Relaxed structures: Fm-3m CoSi2(111) on R-3m Bi2Te2Se(0001)

4 cells of CoSi2(111) on 3 of Bi2Te2Se(0001), with [1-10] along [10-10]; the film is strained by −0.6% and −0.6% in the plane and +0.6% along its normal. The learned potential PET-MAD placed the film on the substrate, for up to three pairs of terminations. DFT then relaxed up to 6 Å on each side of the interface, with the rest of the substrate held and the rest of the film rigid, and the same atoms of each slab alone.

The interface (18 Bi, 16 Co, 9 Se, 32 Si and 18 Te atoms), relaxed in r2SCAN+rVV10:
93
Lattice="0 7.4588 0 -6.4595 -3.7294 0 0 0 56" pbc="T T F"
Te -6.451 -3.725 7.542
Te -4.298 0.005 7.542
Te -2.145 3.734 7.542
Bi -4.3 -2.481 9.297
Bi -6.453 1.248 9.297
Bi -2.147 1.248 9.297
Se -6.455 -1.24 11.148
Se -2.148 -1.24 11.148
Se -4.302 2.49 11.148
Bi -4.306 0 12.985
Bi 0 0 12.985
Bi -2.153 3.729 12.985
Te -4.306 -2.486 14.743
Te -2.153 1.243 14.743
Te 0 4.973 14.743
Te -2.153 -1.243 17.848
Te -4.306 2.486 17.848
Te 0 2.486 17.848
Bi -4.306 0 19.607
Bi 0 0 19.607
Bi -2.153 3.729 19.607
Se -4.306 -2.486 21.453
Se -2.153 1.243 21.453
Se 0 4.973 21.453
Bi -2.153 -1.243 23.299
Bi -4.306 2.486 23.299
Bi 0 2.486 23.299
Te -4.306 0 25.058
Te 0 0 25.058
Te -2.153 3.729 25.058
Te -4.306 -2.486 28.163
Te -2.153 1.243 28.163
Te 0 4.972 28.163
Bi -2.153 -1.243 29.921
Bi -4.306 2.486 29.921
Bi 0 2.486 29.921
Se -4.218 0.027 31.787
Se -2.23 3.782 31.783
Se -0.016 7.355 31.791
Bi -4.317 -2.408 33.617
Bi -2.087 1.204 33.626
Bi -0.07 4.921 33.621
Te -4.315 2.478 35.291
Te -2.156 6.208 35.367
Te -0.004 2.468 35.684
Si -4.23 -1.329 37.995
Si -1.123 0.456 37.995
Si -4.315 2.396 37.996
Si -1.13 4.332 37.994
Co -0.006 2.395 38.389
Co -3.24 4.266 38.65
Co -3.233 0.538 38.652
Co -0.007 6.121 38.651
Si -5.398 0.514 39.36
Si -2.141 2.402 39.359
Si -5.399 4.275 39.358
Si -2.16 6.129 39.453
Si -0.007 2.394 40.827
Si -3.236 0.533 40.929
Si -3.236 4.26 40.927
Si -0.005 6.125 40.928
Co -5.398 0.511 41.652
Co -2.137 2.4 41.651
Co -5.399 4.279 41.651
Co -2.158 6.128 41.709
Si -1.077 0.542 42.45
Si -4.311 2.398 42.433
Si -4.317 -1.334 42.453
Si -1.078 4.257 42.453
Si -5.395 0.518 43.966
Si -2.165 2.383 43.966
Si -5.395 4.248 43.966
Si -2.165 6.112 43.966
Co -4.32 -1.347 44.748
Co -1.091 0.518 44.748
Co -4.32 2.382 44.748
Co -1.091 4.247 44.748
Si -3.242 0.518 45.532
Si -0.012 2.383 45.532
Si -3.242 4.248 45.532
Si -0.012 6.112 45.532
Si -4.32 -1.351 47.043
Si -1.091 0.514 47.043
Si -4.32 2.379 47.043
Si -1.091 4.244 47.043
Co -3.244 0.512 47.836
Co -0.015 2.377 47.836
Co -3.244 4.242 47.836
Co -0.015 6.106 47.836
Si -5.398 0.516 48.463
Si -2.168 2.381 48.463
Si -5.398 4.245 48.463
Si -2.168 6.11 48.463

The strained slab of Fm-3m CoSi2(111) alone (16 Co and 32 Si atoms), relaxed in r2SCAN+rVV10:
48
Lattice="0 7.4588 0 -6.4595 -3.7294 0 0 0 24" pbc="T T F"
Si -4.306 -1.332 6.713
Si -1.077 0.533 6.713
Si -4.306 2.397 6.713
Si -1.077 4.262 6.713
Co -6.455 -1.325 7.393
Co -3.226 0.54 7.393
Co -6.455 2.405 7.393
Co -3.226 4.269 7.393
Si -5.378 0.541 8.17
Si -2.148 2.406 8.17
Si -5.378 4.271 8.17
Si -2.148 6.135 8.17
Si -3.229 0.533 9.679
Si 0 2.397 9.679
Si -3.229 4.262 9.679
Si 0 6.127 9.679
Co -5.382 0.534 10.471
Co -2.152 2.398 10.471
Co -5.382 4.263 10.471
Co -2.152 6.128 10.471
Si -4.303 -1.327 11.23
Si -1.073 0.538 11.23
Si -4.303 2.403 11.23
Si -1.073 4.268 11.23
Si -5.388 0.522 12.758
Si -2.158 2.386 12.758
Si -5.388 4.251 12.758
Si -2.158 6.115 12.758
Co -4.313 -1.344 13.54
Co -1.083 0.521 13.54
Co -4.313 2.386 13.54
Co -1.083 4.25 13.54
Si -3.235 0.521 14.324
Si -0.005 2.386 14.324
Si -3.235 4.251 14.324
Si -0.005 6.115 14.324
Si -4.313 -1.347 15.835
Si -1.084 0.517 15.835
Si -4.313 2.382 15.835
Si -1.084 4.247 15.835
Co -3.237 0.515 16.628
Co -0.008 2.38 16.628
Co -3.237 4.245 16.628
Co -0.008 6.11 16.628
Si -5.391 0.519 17.255
Si -2.161 2.384 17.255
Si -5.391 4.248 17.255
Si -2.161 6.113 17.255
